Relaxed point defects in Ag2GeHgSe4 (I-4)

Each is one defect in a periodic cell, named by the atoms that it adds and removes. Nearby atoms may have rearranged, and its site needn't be the most stable one. Unless it was free, the lattice is the bulk crystal's, which may come from another functional.

Se in place of one Ag atom (Ag11Ge6Hg6Se25, charge +3), loosely relaxed in r2SCAN:
48
Lattice="3.0318 -9.0955 -5.7964 3.0318 9.0955 -5.7964 9.0955 -3.0318 5.7964" pbc="T T T"
Ag 5.959 -2.913 -8.517
Se 5.947 3.061 -8.156
Se 4.652 -4.693 -7.166
Se 7.502 -1.365 -7.097
Se 4.678 1.438 -6.959
Ge 6.055 -6.103 -5.859
Ag 3.197 -2.937 -5.86
Ag 9.15 -3.01 -5.73
Ge 6.245 0.049 -5.68
Ge 5.888 6.041 -5.711
Ag 2.999 3.072 -5.644
Se 4.583 -7.492 -4.602
Se 7.578 -4.844 -4.496
Se 10.617 -1.138 -4.461
Se 13.565 -4.667 -4.45
Se 4.691 -1.284 -4.425
Se 7.587 1.448 -4.332
Se 4.518 4.746 -4.278
Hg 11.808 -3.096 -3.284
Hg 6.385 -2.949 -3.252
Hg 6.028 -9.036 -3.008
Ag 9.287 -6.113 -2.865
Ag 2.974 -0.008 -2.864
Hg 6.089 3.109 -2.856
Ag 8.972 6.046 -2.931
Ag 8.993 0.027 -2.637
Se 7.73 -7.674 -1.482
Se 10.43 -10.596 -1.381
Se 1.626 -1.717 -1.432
Se 4.394 1.61 -1.406
Se 10.556 -4.402 -1.349
Se 7.608 -1.682 -1.295
Se 10.56 1.621 -1.333
Se 7.754 4.455 -1.284
Se 4.34 -4.592 -1.184
Ge 9.095 -9.071 -0.128
Ge 9.088 -3.061 -0.014
Ag 5.987 0.027 -0.019
Ge 9.151 3.002 -0.007
Ag 6.244 -6.155 0.067
Se 10.579 -7.646 1.096
Se 4.403 -1.703 1.278
Se 10.503 -1.687 1.335
Se 7.707 1.606 1.278
Se 7.673 -4.389 1.362
Hg 9.093 -6.179 2.735
Hg 9.033 -0.072 2.878
Ag 9.114 -3.124 5.668

Se in place of one Ag atom (Ag11Ge6Hg6Se25, charge +1), loosely relaxed in r2SCAN:
48
Lattice="3.0318 -9.0955 -5.7964 3.0318 9.0955 -5.7964 9.0955 -3.0318 5.7964" pbc="T T T"
Ag 5.966 -3.016 -8.967
Ag 5.899 3.078 -8.609
Hg 9.267 -0.502 -8.327
Se 4.666 -4.521 -7.238
Se 4.642 1.337 -7.163
Se 7.254 -1.564 -7.141
Se 3.185 -8.329 -6.054
Ge 6.077 -5.955 -5.963
Ag 9.116 -3.019 -5.839
Ge 6.012 -0.03 -5.777
Ag 9.09 3.042 -5.739
Ge 6.127 5.943 -5.738
Ge 12.021 0.111 -5.599
Se 13.507 -4.686 -4.702
Se 4.604 -7.264 -4.536
Se 7.47 -4.703 -4.494
Se 7.492 1.286 -4.46
Se 4.599 -1.419 -4.443
Se 10.722 -1.441 -4.391
Se 4.667 4.594 -4.448
Ag 9.008 -6.113 -2.917
Hg 12.222 -3.248 -2.932
Hg 6.083 -3.027 -2.925
Ag 9.05 -0.122 -2.882
Hg 6.148 2.993 -2.926
Ag 3.023 -0.134 -2.797
Hg 12.105 3.17 -2.647
Se 4.453 -4.508 -1.357
Se 10.394 -4.498 -1.393
Se 4.378 1.639 -1.416
Se 10.384 1.567 -1.374
Se 7.731 4.46 -1.406
Se 10.533 -10.053 -1.346
Se 7.639 -7.702 -1.316
Se 7.662 -1.644 -1.284
Se 1.725 -1.615 -1.109
Ag 12.11 0.003 -0.063
Ag 12.055 -6.066 0
Ge 9.054 -3.094 -0.004
Ag 5.953 0.003 -0.004
Ge 8.996 2.973 -0.033
Se 10.628 -1.817 1.282
Se 7.597 1.602 1.332
Se 7.67 -4.407 1.433
Se 4.539 -1.754 1.413
Se 10.425 -7.591 1.471
Hg 9.495 0.154 2.481
Ag 6.307 -2.906 3.127

Se in place of one Ag atom (Ag11Ge6Hg6Se25, charge +2, atomic moments summing to 0.7 μB), relaxed in r2SCAN:
48
Lattice="3.0318 -9.0955 -5.7964 3.0318 9.0955 -5.7964 9.0955 -3.0318 5.7964" pbc="T T T"
Ag 5.962 -2.875 -8.559
Se 5.84 3.118 -8.034
Se 4.694 -4.688 -7.209
Se 7.506 -1.351 -7.129
Se 4.63 1.437 -6.833
Ge 6.068 -6.129 -5.904
Ag 3.203 -2.993 -5.847
Ag 9.154 -3.009 -5.774
Ge 6.217 -0.005 -5.679
Ag 9.321 2.874 -5.692
Ge 5.93 6.075 -5.699
Ag 2.932 3.151 -5.572
Se 4.56 -7.397 -4.603
Se 7.604 -4.859 -4.552
Se 13.551 -4.648 -4.478
Se 10.601 -1.14 -4.486
Se 4.7 -1.351 -4.397
Se 7.572 1.408 -4.351
Se 4.552 4.773 -4.277
Hg 11.808 -3.078 -3.292
Hg 6.42 -3.006 -3.241
Hg 5.971 -8.959 -3.052
Ag 9.011 6.039 -2.967
Ag 9.296 -6.059 -2.862
Ag 2.965 -0.05 -2.868
Hg 6.088 3.089 -2.897
Ag 8.97 -0.001 -2.645
Se 7.742 -7.672 -1.521
Se 10.424 -10.587 -1.4
Se 1.613 -1.725 -1.411
Se 4.413 1.584 -1.443
Se 10.535 1.623 -1.354
Se 10.593 -4.393 -1.339
Se 7.601 -1.708 -1.281
Se 7.753 4.455 -1.329
Se 4.343 -4.607 -1.104
Ge 9.086 -9.071 -0.151
Ge 9.104 -3.071 -0.007
Ag 5.992 0.034 0.008
Ge 9.135 3.014 -0.031
Se 10.572 -7.699 1.089
Se 4.396 -1.655 1.326
Se 7.709 1.626 1.282
Se 7.704 -4.415 1.367
Se 10.489 -1.695 1.363
Hg 9.143 -6.225 2.728
Hg 9.035 -0.044 2.891
Ag 9.133 -3.078 5.687

Se in place of one Hg atom (Ag12Ge6Hg5Se25, charge +1, atomic moments summing to 0.7 μB), relaxed in r2SCAN:
48
Lattice="3.0318 -9.0955 -5.7964 3.0318 9.0955 -5.7964 9.0955 -3.0318 5.7964" pbc="T T T"
Ag 6.066 0.01 -11.531
Ag 6.166 -3.139 -8.693
Ag 6.026 3.056 -8.65
Se 4.661 1.404 -7.163
Se 4.724 -4.664 -7.118
Se 7.482 -1.441 -7.133
Ge 6.001 -0.067 -5.878
Ge 6.075 -6.079 -5.754
Ag 9.156 -3.056 -5.774
Ag 3.068 -3.028 -5.777
Ge 12.118 -0.007 -5.779
Se 4.649 4.654 -4.652
Se 7.455 1.438 -4.578
Se 4.619 -7.407 -4.405
Se 7.521 -4.706 -4.439
Se 13.61 -4.712 -4.381
Se 10.677 -1.353 -4.42
Se 4.632 -1.342 -4.418
Se 5.745 2.75 -3.43
Hg 6.129 -3.011 -2.95
Hg 6.066 -9.082 -2.944
Hg 12.101 -3.071 -2.908
Ag 9.071 0.092 -2.916
Ag 9.089 -6.073 -2.845
Ag 3.01 0.061 -2.826
Ag 9.006 5.987 -2.739
Se 4.455 -4.428 -1.388
Se 7.739 -1.582 -1.361
Se 10.462 1.679 -1.368
Se 10.453 -10.533 -1.311
Se 7.704 -7.697 -1.327
Se 10.462 -4.451 -1.311
Se 1.657 -1.606 -1.318
Se 7.662 4.358 -1.288
Se 4.43 1.569 -1.24
Ge 3.141 -2.97 -0.066
Ag 11.981 -0.042 -0.078
Ag 6.2 -5.949 -0.032
Ge 9.1 -3.001 0.001
Ge 9.12 3.066 0.047
Ag 6.149 0.006 0.074
Se 10.519 -7.722 1.342
Se 7.675 -4.31 1.405
Se 4.506 -1.668 1.382
Se 10.505 -1.651 1.38
Se 7.715 1.687 1.406
Hg 9.118 -6.036 2.849
Hg 9.084 0.001 2.952

Ag in place of one Se atom (Ag13Ge6Hg6Se23, charge +1), relaxed in r2SCAN:
48
Lattice="3.0318 -9.0955 -5.7964 3.0318 9.0955 -5.7964 9.0955 -3.0318 5.7964" pbc="T T T"
Ag 6.129 -3.094 -8.681
Hg 9.146 -0.054 -8.641
Ag 5.763 3.232 -8.424
Se 7.412 -1.399 -7.168
Se 4.667 1.305 -7.199
Se 4.753 -4.66 -7.116
Ag 9.153 -2.979 -5.883
Ag 3.144 -3.001 -5.831
Ge 6.076 0.013 -5.765
Ag 3.064 2.986 -5.842
Ge 6.067 6.065 -5.785
Ge 6.003 -6.159 -5.69
Se 7.511 -4.657 -4.557
Se 10.725 -1.339 -4.452
Se 7.508 1.396 -4.456
Se 4.665 4.659 -4.475
Ag 4.319 -7.504 -4.369
Se 13.509 -4.783 -4.362
Se 4.686 -1.362 -4.418
Ag 9.033 -6.025 -2.957
Hg 6.165 -3.072 -2.939
Hg 11.985 -3.113 -2.932
Ag 3.072 0.031 -2.899
Ag 9.085 0.01 -2.877
Hg 6.082 3.026 -2.872
Se 10.583 -10.434 -1.359
Se 10.504 1.615 -1.357
Se 7.775 4.459 -1.369
Se 7.771 -7.678 -1.346
Se 10.438 -4.505 -1.315
Se 4.448 -4.42 -1.343
Se 1.693 -1.565 -1.323
Se 7.733 -1.618 -1.345
Se 4.391 1.638 -1.336
Ag 11.834 5.81 -0.207
Ag 6.07 0.028 -0.052
Ge 9.147 -9.107 0.007
Ag 6.113 -6.065 0.015
Ge 9.103 -3.028 0.001
Ge 9.092 2.998 -0.017
Se 10.577 -7.673 1.304
Se 10.541 -1.672 1.336
Se 4.467 -1.635 1.334
Se 7.657 1.658 1.33
Se 7.675 -4.384 1.36
Hg 9.229 0.119 2.815
Hg 9.119 -6.027 2.901
Ag 6.119 -2.953 2.926

Ag in place of one Se atom (Ag13Ge6Hg6Se23, charge -1), relaxed in r2SCAN:
48
Lattice="3.0318 -9.0955 -5.7964 3.0318 9.0955 -5.7964 9.0955 -3.0318 5.7964" pbc="T T T"
Hg 7.446 0.429 -9.216
Ag 6.369 -2.764 -8.817
Ag 5.99 3.025 -8.319
Se 4.91 -4.408 -7.37
Se 7.637 -1.324 -7.047
Se 4.629 1.273 -6.978
Ag 3.193 -3.061 -5.888
Ag 3.076 8.699 -5.881
Ge 5.901 -6.023 -5.751
Ag 9.283 -3.072 -5.788
Ge 6.13 -0.107 -5.701
Ag 2.981 2.973 -5.686
Ag 3.489 -6.807 -5.188
Se 7.579 -4.653 -4.519
Se 4.702 4.659 -4.497
Se 13.471 -4.755 -4.45
Se 4.689 -1.439 -4.353
Se 10.825 -1.364 -4.421
Se 7.516 1.387 -4.446
Hg 6.252 -3.095 -2.899
Hg 12.089 -3.094 -2.853
Ag 9.083 -0.046 -2.901
Ag 3.263 0.155 -2.859
Hg 6.048 2.997 -2.852
Ag 8.872 -6.112 -2.768
Se 7.731 -8.059 -1.513
Se 7.856 4.46 -1.468
Se 1.916 -1.656 -1.39
Se 10.515 1.568 -1.352
Se 10.72 -10.484 -1.323
Se 10.449 -4.53 -1.311
Se 4.601 -4.503 -1.247
Se 7.757 -1.615 -1.232
Se 4.486 1.692 -1.204
Ag 6.354 -6.326 -0.101
Ge 9.065 2.983 -0.052
Ge 9.2 -9.112 -0.032
Ge 3.212 -3.069 0.093
Ge 9.139 -3.076 0.058
Ag 5.939 -0.186 0.193
Se 7.577 1.687 1.294
Se 10.701 -7.787 1.363
Se 7.728 -4.509 1.371
Se 10.493 -1.714 1.478
Se 4.213 -1.57 1.606
Ag 6.163 -2.895 2.75
Hg 9.215 0.297 2.823
Hg 9.22 -6.049 3.014

Ag in place of one Se atom (Ag13Ge6Hg6Se23, charge -3), loosely relaxed in r2SCAN:
48
Lattice="3.0318 -9.0955 -5.7964 3.0318 9.0955 -5.7964 9.0955 -3.0318 5.7964" pbc="T T T"
Hg 7.143 0.537 -9.782
Ag 5.97 2.859 -8.595
Ag 6.358 -3.002 -8.278
Se 7.609 -1.093 -7.152
Se 4.793 -4.691 -7.022
Se 4.578 1.333 -6.954
Ag 9.529 -2.681 -6.156
Ag 3.163 -2.967 -5.767
Ge 6.126 -0.035 -5.69
Ge 6.267 -6.191 -5.6
Ag 2.996 3.09 -5.626
Se 7.975 -4.484 -4.873
Se 7.491 1.453 -4.397
Se 4.562 4.777 -4.38
Se 13.488 -4.989 -4.291
Se 4.768 -1.433 -4.303
Se 10.891 -1.313 -4.346
Hg 6.383 -3.373 -3.128
Ag 5.826 -6.563 -3.027
Ag 8.845 -6.096 -2.932
Hg 12.193 -3.16 -2.864
Ag 8.998 -0.075 -2.9
Hg 5.996 3.206 -2.867
Ag 3.105 0.001 -2.815
Se 4.687 -4.696 -1.576
Se 7.754 -7.972 -1.459
Se 8 4.476 -1.52
Se 10.586 -10.464 -1.379
Se 10.472 1.546 -1.36
Se 10.39 -4.534 -1.324
Se 7.639 -1.677 -1.304
Se 1.544 -1.484 -1.307
Se 4.6 1.55 -1.336
Ag 11.62 5.709 -0.241
Ag 6.282 -6.284 -0.123
Ge 9.241 -9.048 0.012
Ge 9.04 -3.082 0.018
Ge 9.038 2.93 -0.033
Ge 3.189 -2.918 0.06
Ag 5.822 -0.359 0.301
Se 7.59 1.558 1.292
Se 10.648 -7.689 1.414
Se 7.575 -4.403 1.372
Se 10.485 -1.744 1.374
Se 3.915 -1.318 1.801
Ag 6.038 -2.543 2.544
Hg 9.158 -6.014 2.941
Hg 9.274 0.186 2.863

Ag in place of one Se atom (Ag13Ge6Hg6Se23, charge -2, atomic moments summing to 0.7 μB), relaxed in r2SCAN:
48
Lattice="3.0318 -9.0955 -5.7964 3.0318 9.0955 -5.7964 9.0955 -3.0318 5.7964" pbc="T T T"
Hg 7.224 0.605 -9.667
Ag 6.318 -2.998 -8.484
Ag 5.987 2.961 -8.541
Se 7.611 -1.18 -7.21
Se 4.802 -4.631 -7.122
Se 4.621 1.321 -7.021
Ag 9.392 -2.777 -6.039
Ag 3.15 -3.023 -5.817
Ge 6.144 -0.066 -5.762
Ge 6.099 6.099 -5.711
Ge 6.152 -6.087 -5.597
Se 7.855 -4.461 -4.691
Se 7.52 1.409 -4.465
Se 4.729 -1.416 -4.374
Se 10.854 -1.326 -4.382
Se 4.622 4.654 -4.43
Se 13.502 -4.902 -4.341
Ag 5.876 -6.384 -3.026
Hg 6.284 -3.155 -2.989
Hg 12.143 -3.126 -2.887
Ag 9.05 -0.034 -2.907
Hg 12.157 3.029 -2.869
Ag 8.814 -6.084 -2.846
Ag 3.169 0.018 -2.81
Hg 6.073 3.037 -2.84
Se 7.687 -8.019 -1.513
Se 7.906 4.47 -1.47
Se 10.598 -10.512 -1.379
Se 4.515 -4.486 -1.384
Se 10.431 -4.538 -1.331
Se 1.652 -1.583 -1.34
Se 7.726 -1.63 -1.262
Se 4.541 1.605 -1.254
Se 10.465 1.566 -1.336
Ag 6.253 -6.233 -0.196
Ag 11.791 5.741 -0.189
Ge 9.213 -9.074 -0.018
Ge 9.107 -3.091 0.028
Ge 9.032 2.96 -0.004
Ag 12.078 -0.024 0.085
Ag 5.929 -0.266 0.244
Se 7.631 -4.455 1.335
Se 7.587 1.613 1.349
Se 10.634 -7.714 1.381
Se 10.517 -1.749 1.416
Se 4.054 -1.483 1.636
Ag 6.095 -2.726 2.629
Hg 9.213 0.142 2.884

Hg in place of one Se atom (Ag12Ge6Hg7Se23, charge +2), relaxed in r2SCAN:
48
Lattice="3.0318 -9.0955 -5.7964 3.0318 9.0955 -5.7964 9.0955 -3.0318 5.7964" pbc="T T T"
Ag 6.074 -3.067 -8.765
Hg 9.287 -0.312 -8.384
Ag 5.815 3.152 -8.444
Se 4.67 -4.63 -7.198
Se 7.35 -1.491 -7.117
Se 4.642 1.321 -7.141
Ge 6.18 -5.921 -5.948
Ag 9.197 -2.971 -5.87
Ag 3.092 -3.002 -5.801
Ge 6.047 -0.003 -5.75
Ge 6.052 6.065 -5.785
Se 7.515 -4.619 -4.514
Se 7.542 1.341 -4.471
Se 4.662 4.653 -4.464
Hg 4.525 -7.537 -4.381
Se 13.466 -4.747 -4.365
Se 4.639 -1.366 -4.409
Se 10.741 -1.322 -4.44
Hg 6.208 3.059 -2.974
Ag 9.043 -6.019 -2.947
Hg 11.984 -3.073 -2.886
Hg 6.099 -3.009 -2.898
Ag 3.037 0.013 -2.878
Ag 9.114 0 -2.853
Se 4.42 1.667 -1.418
Se 7.769 4.473 -1.365
Se 10.564 -10.45 -1.346
Se 7.777 -7.674 -1.331
Se 10.423 -4.503 -1.314
Se 4.43 -4.428 -1.341
Se 1.669 -1.575 -1.313
Se 7.729 -1.611 -1.343
Se 10.501 1.626 -1.346
Ag 11.861 5.833 -0.162
Ag 6.065 0.041 -0.08
Ge 9.174 -9.089 0.033
Ag 6.09 -6.07 -0.003
Ge 9.076 -3.044 0.005
Ag 12.12 -0.026 -0.013
Ge 9.084 3 -0.017
Se 10.532 -1.696 1.332
Se 4.463 -1.612 1.309
Se 7.625 1.673 1.315
Se 10.587 -7.68 1.352
Se 7.643 -4.394 1.357
Hg 9.117 0.025 2.739
Hg 9.092 -6.014 2.892
Ag 6.102 -2.937 2.904

Hg in place of one Se atom (Ag12Ge6Hg7Se23, charge +1, atomic moments summing to 0.7 μB), relaxed in r2SCAN:
48
Lattice="3.0318 -9.0955 -5.7964 3.0318 9.0955 -5.7964 9.0955 -3.0318 5.7964" pbc="T T T"
Ag 6.109 -3.045 -8.824
Hg 9.214 -0.303 -8.386
Ag 5.788 3.162 -8.419
Se 4.729 -4.565 -7.207
Se 7.345 -1.538 -7.072
Se 4.624 1.313 -7.111
Ge 6.049 -6.035 -5.822
Ag 3.118 -3.012 -5.825
Ag 9.227 -3.001 -5.829
Ge 6.048 -0.018 -5.744
Se 7.541 -4.634 -4.538
Se 7.547 1.353 -4.501
Se 4.683 4.657 -4.495
Se 13.459 -4.736 -4.402
Se 4.642 -1.368 -4.393
Se 10.746 -1.323 -4.43
Hg 4.389 -7.688 -4.261
Hg 6.164 -3.049 -2.956
Hg 6.17 3.024 -2.958
Ag 9.05 -6.018 -2.947
Hg 11.995 -3.09 -2.883
Ag 9.091 0.002 -2.858
Ag 3.079 0.067 -2.877
Se 10.576 -10.422 -1.368
Se 7.783 -7.695 -1.353
Se 4.439 -4.405 -1.366
Se 10.498 1.629 -1.36
Se 4.44 1.703 -1.404
Se 7.78 4.473 -1.403
Se 10.425 -4.499 -1.3
Se 1.693 -1.553 -1.337
Se 7.719 -1.611 -1.335
Ag 11.854 5.832 -0.201
Ag 6.036 0.04 -0.098
Ge 9.173 -9.095 0.027
Ag 6.108 -6.055 -0.04
Ge 3.034 -3.02 -0.007
Ge 9.08 -3.029 0.011
Ag 12.102 -0.024 0.002
Ge 9.073 3.007 -0.035
Se 10.592 -7.681 1.343
Se 4.452 -1.602 1.319
Se 7.625 1.667 1.294
Se 7.649 -4.392 1.357
Se 10.508 -1.678 1.361
Hg 9.187 0.14 2.796
Hg 9.115 -6.011 2.896
Ag 6.115 -2.916 2.898

Hg in place of one Ag atom (Ag11Ge6Hg7Se24, charge +1), relaxed in r2SCAN:
48
Lattice="3.0318 -9.0955 -5.7964 3.0318 9.0955 -5.7964 9.0955 -3.0318 5.7964" pbc="T T T"
Ag 6.045 -3.03 -8.69
Hg 6.061 3.035 -8.692
Hg 9.157 -0.067 -8.638
Se 4.677 -4.649 -7.145
Se 7.428 -1.426 -7.139
Se 4.637 1.394 -7.139
Ge 6.062 -6.041 -5.808
Ag 3.075 -3.009 -5.797
Ag 9.106 -3.042 -5.787
Ge 6.09 0.008 -5.796
Ge 12.135 -0.044 -5.814
Ag 3.013 3.045 -5.761
Ag 9.128 3.006 -5.772
Ge 6.032 6.05 -5.789
Se 4.672 -7.485 -4.454
Se 13.549 -4.702 -4.463
Se 4.642 -1.332 -4.451
Se 7.48 1.393 -4.45
Se 7.488 -4.703 -4.445
Se 10.688 -1.349 -4.448
Se 4.634 4.683 -4.436
Hg 12.07 -3.079 -2.978
Hg 6.122 -2.978 -2.967
Ag 9.103 -6.061 -2.888
Ag 3.023 0.022 -2.887
Ag 9.061 0.01 -2.884
Hg 6.061 3.03 -2.876
Ag 9.078 6.062 -2.903
Hg 12.071 3.072 -2.848
Se 10.48 -10.528 -1.362
Se 1.671 -1.621 -1.357
Se 7.751 -7.686 -1.34
Se 10.475 -4.455 -1.34
Se 4.456 -4.425 -1.337
Se 7.717 -1.614 -1.334
Se 4.389 1.619 -1.33
Se 10.458 1.602 -1.343
Se 7.723 4.45 -1.349
Ge 9.096 -3.04 -0.007
Ag 6.073 0.014 0.007
Ge 9.084 3.025 -0.009
Ag 12.119 6.043 -0.017
Se 10.49 -7.682 1.327
Se 7.67 -4.402 1.341
Se 4.452 -1.671 1.319
Se 10.511 -1.669 1.344
Se 7.671 1.666 1.347
Hg 9.098 0.002 2.87

Hg in place of one Ge atom (Ag12Ge5Hg7Se24, charge -2), loosely relaxed in r2SCAN:
48
Lattice="3.0318 -9.0955 -5.7964 3.0318 9.0955 -5.7964 9.0955 -3.0318 5.7964" pbc="T T T"
Ag 6.018 0.038 -11.488
Ag 6.016 -3.115 -8.783
Hg 9.069 -0.178 -8.718
Se 7.523 -1.626 -7.313
Se 4.601 1.631 -7.292
Se 4.676 -4.666 -7.148
Ge 6.072 -6.074 -5.797
Ag 9.019 -3.112 -5.812
Ag 3.037 -3.043 -5.806
Hg 6.079 0 -5.791
Ge 12.044 0.004 -5.845
Ag 3.051 3.015 -5.763
Ge 6.085 5.996 -5.794
Se 10.607 -1.36 -4.536
Se 4.684 -7.44 -4.434
Se 7.427 -4.691 -4.403
Se 13.489 -4.662 -4.377
Se 4.71 4.637 -4.419
Se 4.412 -1.451 -4.306
Se 7.735 1.453 -4.311
Ag 3.011 -5.979 -3.038
Ag 9.105 -6.02 -2.887
Hg 5.876 -3.004 -2.911
Hg 12.132 -2.826 -2.897
Hg 6.24 2.987 -2.938
Hg 12.145 3.01 -2.878
Ag 9.19 -0.011 -2.76
Ag 2.932 -0.005 -2.745
Se 7.694 -7.701 -1.454
Se 10.502 -4.407 -1.378
Se 7.741 -1.689 -1.388
Se 4.417 1.669 -1.387
Se 10.444 -10.51 -1.341
Se 4.405 -4.552 -1.307
Se 7.751 4.491 -1.297
Se 1.593 -1.664 -1.23
Se 10.521 1.648 -1.248
Ag 6.146 0.04 -0.116
Ge 9.124 -3.038 -0.006
Ge 9.11 3.071 0.022
Ag 6.186 -6.065 0.062
Se 10.433 -7.679 1.245
Se 4.523 -1.656 1.215
Se 7.67 1.68 1.341
Se 7.719 -4.376 1.38
Se 10.52 -1.659 1.37
Ag 6.023 -3.005 2.879
Hg 9.083 -0.01 2.891

Hg in place of one Ge atom (Ag12Ge5Hg7Se24, charge -1, atomic moments summing to 0.8 μB), loosely relaxed in r2SCAN:
48
Lattice="3.0318 -9.0955 -5.7964 3.0318 9.0955 -5.7964 9.0955 -3.0318 5.7964" pbc="T T T"
Ag 6.026 0.036 -11.492
Ag 6.023 -3.117 -8.794
Hg 9.085 -0.169 -8.723
Se 7.508 -1.611 -7.317
Se 4.622 1.615 -7.274
Se 4.675 -4.654 -7.146
Ge 12.058 -0.002 -5.85
Ge 6.069 -6.067 -5.801
Ag 9.022 -3.101 -5.835
Ag 3.043 3.024 -5.774
Ge 6.078 6.004 -5.784
Hg 6.085 -0.016 -5.733
Se 10.612 -1.371 -4.535
Se 4.686 -7.434 -4.432
Se 7.435 -4.672 -4.418
Se 13.493 -4.661 -4.38
Se 4.705 4.624 -4.417
Se 4.419 -1.476 -4.293
Se 7.732 1.486 -4.308
Ag 2.996 -5.996 -3.044
Ag 9.09 -6.013 -2.896
Hg 5.896 -3.033 -2.882
Hg 12.125 -2.846 -2.874
Hg 6.214 2.988 -2.887
Ag 2.93 -0.017 -2.762
Ag 9.191 -0.01 -2.799
Se 7.699 -7.698 -1.446
Se 10.495 -4.415 -1.379
Se 7.747 -1.677 -1.396
Se 4.405 1.652 -1.379
Se 10.45 -10.519 -1.343
Se 4.387 -4.558 -1.307
Se 10.508 1.648 -1.272
Se 7.764 4.496 -1.304
Se 1.595 -1.66 -1.231
Ag 6.148 0.035 -0.121
Ag 6.177 -6.053 0.032
Ag 12.119 -6.07 -0.014
Ge 9.134 -3.024 -0.005
Ge 9.104 3.064 0.034
Se 4.523 -1.655 1.22
Se 10.436 -7.687 1.257
Se 7.661 1.678 1.344
Se 7.723 -4.374 1.363
Se 10.529 -1.65 1.375
Hg 9.115 -6.068 2.914
Ag 6.037 -3.008 2.862
Hg 9.077 0.001 2.9

Ge in place of one Se atom (Ag12Ge7Hg6Se23, charge -2), loosely relaxed in r2SCAN:
48
Lattice="3.0318 -9.0955 -5.7964 3.0318 9.0955 -5.7964 9.0955 -3.0318 5.7964" pbc="T T T"
Ag 6.225 -2.87 -8.707
Ag 5.915 3.037 -8.597
Se 4.799 -4.552 -7.259
Se 7.56 -1.313 -7.13
Se 4.629 1.367 -7.029
Ge 5.903 -6.143 -5.77
Ag 3.114 -3.085 -5.812
Ag 9.12 -2.985 -5.779
Ge 6.107 -0.057 -5.779
Ag 3.019 3.082 -5.721
Ag 3.13 9.004 -5.746
Se 7.519 -4.732 -4.562
Ge 4.227 -7.312 -4.469
Se 13.534 -4.698 -4.451
Se 7.499 1.39 -4.461
Se 4.687 4.711 -4.453
Se 4.681 -1.408 -4.408
Se 10.748 -1.362 -4.414
Hg 5.878 -8.807 -3.393
Hg 6.136 -3.175 -2.963
Ag 8.983 -6.1 -2.853
Hg 12.125 -3.051 -2.87
Ag 3.07 0.036 -2.912
Ag 9.08 0.011 -2.88
Hg 6.061 3.009 -2.872
Se 7.672 -7.854 -1.439
Se 4.432 -4.538 -1.391
Se 7.709 -1.651 -1.361
Se 10.564 -10.505 -1.292
Se 10.452 -4.497 -1.331
Se 1.733 -1.624 -1.343
Se 4.419 1.632 -1.339
Se 10.48 1.633 -1.336
Se 7.746 4.452 -1.331
Ag 6.169 -6.15 -0.12
Ge 9.115 -9.072 -0.011
Ge 3.147 -3.061 0.001
Ge 9.091 -3.046 -0.006
Ag 5.995 -0.071 0.034
Ge 9.071 3.005 0.026
Se 7.639 -4.406 1.31
Se 7.62 1.639 1.348
Se 10.484 -7.659 1.364
Se 4.489 -1.737 1.446
Se 10.477 -1.663 1.362
Hg 9.111 -5.978 2.915
Hg 9.116 0.097 2.947
Ag 6.163 -3.018 3.001

Ge in place of one Se atom (Ag12Ge7Hg6Se23, charge -1, atomic moments summing to 0.6 μB), relaxed in r2SCAN:
48
Lattice="3.0318 -9.0955 -5.7964 3.0318 9.0955 -5.7964 9.0955 -3.0318 5.7964" pbc="T T T"
Ag 6.24 -2.871 -8.711
Ag 5.908 3.044 -8.602
Se 4.805 -4.541 -7.259
Se 7.566 -1.319 -7.128
Se 4.653 1.343 -7.067
Ge 5.93 -6.096 -5.77
Ag 3.119 -3.076 -5.835
Ag 9.111 -3.002 -5.785
Ge 6.109 -0.066 -5.78
Ag 3.03 3.028 -5.746
Ge 4.251 -7.369 -4.505
Se 7.503 -4.716 -4.515
Se 7.49 1.385 -4.459
Se 4.674 4.693 -4.464
Se 13.513 -4.728 -4.434
Se 4.669 -1.402 -4.416
Se 10.745 -1.365 -4.421
Hg 5.928 -8.776 -3.317
Ag 8.995 -6.091 -2.851
Hg 6.143 -3.107 -2.943
Hg 12.1 -3.06 -2.878
Ag 3.085 0.041 -2.912
Ag 9.078 0.008 -2.887
Hg 6.048 2.996 -2.882
Ag 9.155 6.049 -2.825
Se 7.719 -7.831 -1.393
Se 4.441 -4.509 -1.374
Se 10.536 -10.488 -1.345
Se 10.453 -4.491 -1.328
Se 1.741 -1.604 -1.323
Se 7.721 -1.63 -1.339
Se 4.398 1.64 -1.317
Se 10.484 1.617 -1.338
Se 7.727 4.437 -1.338
Ag 6.166 -6.148 -0.067
Ge 9.131 -9.095 0.008
Ge 3.116 -3.073 0.011
Ge 9.1 -3.043 0.003
Ag 5.998 -0.055 0.027
Ge 9.069 3 0.005
Ag 12.105 5.961 -0.012
Se 7.667 -4.421 1.333
Se 7.622 1.651 1.338
Se 10.514 -7.665 1.351
Se 4.468 -1.73 1.416
Se 10.485 -1.664 1.375
Hg 9.118 -5.996 2.944
Hg 9.139 0.123 2.921
